Relaxed crystal structures

GdAuAl4Ge2 (R-3m), relaxed in r2SCAN:
{"group": "R-3m", "cell": {"a": 4.212, "c": 31.126}, "sites": [["Gd", "3a", 0, 0, 0], ["Au", "3b", 0, 0, 0.5], ["Al", "6c", 0, 0, 0.1923], ["Al", "6c", 0, 0, 0.4172], ["Ge", "6c", 0, 0, 0.2769]]}

CePtAl4Ge2 (R-3m), relaxed in r2SCAN:
{"group": "R-3m", "cell": {"a": 4.186, "c": 31.98}, "sites": [["Ce", "3a", 0, 0, 0], ["Pt", "3b", 0, 0, 0.5], ["Al", "6c", 0, 0, 0.1905], ["Al", "6c", 0, 0, 0.4212], ["Ge", "6c", 0, 0, 0.2748]]}

CePtAl4Si2 (P4/mmm), relaxed in r2SCAN:
{"group": "P4/mmm", "cell": {"a": 4.296, "c": 7.857}, "sites": [["Ce", "1b", 0, 0, 0.5], ["Pt", "1a", 0, 0, 0], ["Al", "4i", 0, 0.5, 0.1728], ["Si", "2h", 0.5, 0.5, 0.3539]]}

NiRh2IrAl4 (P4/mmm), relaxed in r2SCAN:
{"group": "P4/mmm", "cell": {"a": 4.209, "c": 5.855}, "sites": [["Ni", "1a", 0, 0, 0], ["Rh", "1c", 0.5, 0.5, 0], ["Rh", "1b", 0, 0, 0.5], ["Ir", "1d", 0.5, 0.5, 0.5], ["Al", "4i", 0, 0.5, 0.2439]]}

Rh2IrPtAl4 (P4/mmm), relaxed in r2SCAN:
{"group": "P4/mmm", "cell": {"a": 4.108, "c": 6.438}, "sites": [["Pt", "1a", 0, 0, 0], ["Rh", "1c", 0.5, 0.5, 0], ["Rh", "1b", 0, 0, 0.5], ["Ir", "1d", 0.5, 0.5, 0.5], ["Al", "4i", 0, 0.5, 0.2558]]}

RuRh2PtAl4 (P4/mmm), relaxed in r2SCAN:
{"group": "P4/mmm", "cell": {"a": 4.225, "c": 6.02}, "sites": [["Pt", "1a", 0, 0, 0], ["Rh", "1c", 0.5, 0.5, 0], ["Rh", "1b", 0, 0, 0.5], ["Ru", "1d", 0.5, 0.5, 0.5], ["Al", "4i", 0, 0.5, 0.259]]}

Rh2IrPtAl4 (P4/mmm), relaxed in r2SCAN:
{"group": "P4/mmm", "cell": {"a": 3.036, "c": 11.763}, "sites": [["Pt", "1a", 0, 0, 0], ["Ir", "1b", 0, 0, 0.5], ["Rh", "2g", 0, 0, 0.2489], ["Al", "2h", 0.5, 0.5, 0.1284], ["Al", "2h", 0.5, 0.5, 0.3734]]}
